Relaxed structures from a DFT study of these cases:
- tetrakis(ethylmethylamido)hafnium adsorbed on a full inhibitor layer of pyridine (bound by pyridine → C5H4N* + ½ H2; 4.7 per nm²) on bare W(110)
- the reaction Hf(NEtMe)4 → C12H31HfN4* + H* (by C-H scission; Hf(NEtMe)4 = tetrakis(ethylmethylamido)hafnium) at a full inhibitor layer of pyridine (bound by pyridine → C5H4N* + ½ H2; 4.7 per nm²) on bare W(110)
- the reaction Hf(NEtMe)4 → Hf(NEtMe)3* + NEtMe* (Hf(NEtMe)4 = tetrakis(ethylmethylamido)hafnium) at a full inhibitor layer of pyridine (bound by pyridine → C5H4N* + ½ H2; 4.7 per nm²) on bare W(110)
- the reaction [C5H4N]* + Hf(NEtMe)4 → NEtMe* + [C5H4N]Hf(NEtMe)3* (Hf(NEtMe)4 = tetrakis(ethylmethylamido)hafnium) at a full inhibitor layer of pyridine (bound by pyridine → C5H4N* + ½ H2; 4.7 per nm²) on bare W(110)
- tetrakis(ethylmethylamido)hafnium adsorbed on a full inhibitor layer of pyridine (bound by pyridine → C5H4N* + ½ H2; 4.7 per nm²), less one molecule per cell, on bare W(110)
- the reaction Hf(NEtMe)4 → C12H31HfN4* + H* (by C-H scission; Hf(NEtMe)4 = tetrakis(ethylmethylamido)hafnium) at a full inhibitor layer of pyridine (bound by pyridine → C5H4N* + ½ H2; 4.7 per nm²), less one molecule per cell, on bare W(110)
- the reaction [C5H4N]* + Hf(NEtMe)4 → NEtMe* + [C5H4N]Hf(NEtMe)3* (Hf(NEtMe)4 = tetrakis(ethylmethylamido)hafnium) at a full inhibitor layer of pyridine (bound by pyridine → C5H4N* + ½ H2; 4.7 per nm²), less one molecule per cell, on bare W(110)
- the reaction Hf(NEtMe)4 → Hf(NEtMe)3* + NEtMe* (Hf(NEtMe)4 = tetrakis(ethylmethylamido)hafnium) at a full inhibitor layer of pyridine (bound by pyridine → C5H4N* + ½ H2; 4.7 per nm²), less one molecule per cell, on bare W(110)

They can include metastable forms and reference structures, such as a clean host or a free molecule. Learned potentials proposed many of the starting structures, and made any amorphous part.

A slab (C30H24N6W84), relaxed in r2SCAN+rVV10 with the first 42 atoms held:
144
Lattice="12.9382 0 0 -5.9863 11.47 0 0 0 25" pbc="T T F"
W 3.862 0.273 6
W 11.586 0.819 6
W 6.373 1.365 6
W 1.159 1.912 6
W 8.883 2.458 6
W 3.669 3.004 6
W -1.545 3.55 6
W 6.179 4.096 6
W 0.965 4.643 6
W 8.69 5.189 6
W 3.476 5.735 6
W -1.738 6.281 6
W 5.986 6.827 6
W 0.772 7.374 6
W 8.497 7.92 6
W 3.283 8.466 6
W -1.931 9.012 6
W 5.793 9.558 6
W 0.579 10.104 6
W -4.635 10.651 6
W 3.09 11.197 6
W 0 0 8.235
W 7.724 0.546 8.235
W 2.51 1.092 8.235
W 10.235 1.639 8.235
W 5.021 2.185 8.235
W -0.193 2.731 8.235
W 7.531 3.277 8.235
W 2.317 3.823 8.235
W 10.042 4.37 8.235
W 4.828 4.916 8.235
W -0.386 5.462 8.235
W 7.338 6.008 8.235
W 2.124 6.554 8.235
W -3.09 7.101 8.235
W 4.635 7.647 8.235
W -0.579 8.193 8.235
W 7.145 8.739 8.235
W 1.931 9.285 8.235
W -3.283 9.832 8.235
W 4.441 10.378 8.235
W -0.772 10.924 8.235
W 8.881 2.445 10.443
W -1.725 6.26 10.442
W 0.763 7.382 10.447
W -4.616 10.621 10.444
W 3.877 0.284 10.476
W 11.576 0.794 10.488
W 6.374 1.396 10.476
W 1.165 1.893 10.458
W 3.667 3.024 10.468
W -1.546 3.539 10.455
W 6.163 4.106 10.47
W 0.983 4.631 10.458
W 8.69 5.209 10.489
W 3.456 5.735 10.47
W 5.972 6.827 10.52
W 8.474 7.9 10.49
W 3.297 8.481 10.505
W -1.94 8.988 10.472
W 5.798 9.573 10.484
W 0.594 10.125 10.487
W 3.102 11.189 10.509
W 2.491 1.086 12.602
W -0.16 2.716 12.602
W 7.656 3.367 12.589
W 10.107 4.357 12.634
W -0.38 5.447 12.588
W 2.135 6.545 12.639
W 4.614 7.654 12.616
W -0.581 8.17 12.637
W -3.321 9.848 12.641
W -0.842 10.858 12.582
W 12.935 0 12.668
W 10.266 1.653 12.654
W 2.252 3.771 12.658
W -3.065 7.116 12.679
W 7.133 8.705 12.68
W 1.888 9.219 12.661
W 7.644 0.589 12.763
W 4.985 2.188 12.775
W 4.885 4.885 12.774
W 4.39 10.411 12.837
W 7.281 6.029 12.865
C -1.326 6.796 14.221
C 6.978 1.998 14.289
N 2.428 5.069 14.342
N -1.99 5.525 14.286
C 3.577 5.917 14.267
C -3.997 8.247 14.251
C 1.772 10.699 14.426
C 11.907 0.09 14.526
N 7.741 7.49 14.511
N 2.994 10.018 14.532
N 10.69 0.754 14.587
N 5.609 2.152 14.7
C 5.123 3.49 14.735
C 7.88 3.025 14.758
C 7.462 4.385 14.839
C 6.037 4.657 14.811
H 8.884 2.784 15.056
H -2.519 9.566 15.126
H 4.219 3.581 15.329
C -3.443 9.026 15.324
H 8.121 5.082 15.353
H 4.787 7.236 15.45
H -0.352 8.318 15.411
H 10.413 3.907 15.502
H 0.846 4.305 15.455
C -2.098 4.902 15.529
C 1.721 4.943 15.522
H 5.688 5.371 15.541
C 3.937 6.569 15.487
C -0.874 7.364 15.458
C 0.888 10.667 15.547
H -0.061 11.19 15.452
C 3.349 9.473 15.74
H -5.43 10.684 15.665
C 6.556 11.189 15.738
C 10.072 0.886 15.805
H 9.035 1.184 15.791
C 7.283 7.48 15.813
H 4.36 9.093 15.782
H 6.476 6.8 16.022
C -3.977 9.024 16.581
C -1.678 5.472 16.684
C 2.141 5.514 16.68
C 3.29 6.348 16.664
C -1.05 6.745 16.655
C 1.26 10.103 16.736
C 7.84 8.197 16.829
C 2.54 9.516 16.836
C 12.011 0.063 16.954
C 10.717 0.619 16.98
H -3.523 9.604 17.376
H -1.802 4.925 17.61
H 1.586 5.335 17.591
H 3.626 6.832 17.573
H -0.682 7.201 17.567
H 0.6 10.137 17.596
H 7.422 8.097 17.823
H 2.904 9.127 17.777
H 10.194 0.792 17.912
H 6.56 11.327 17.875
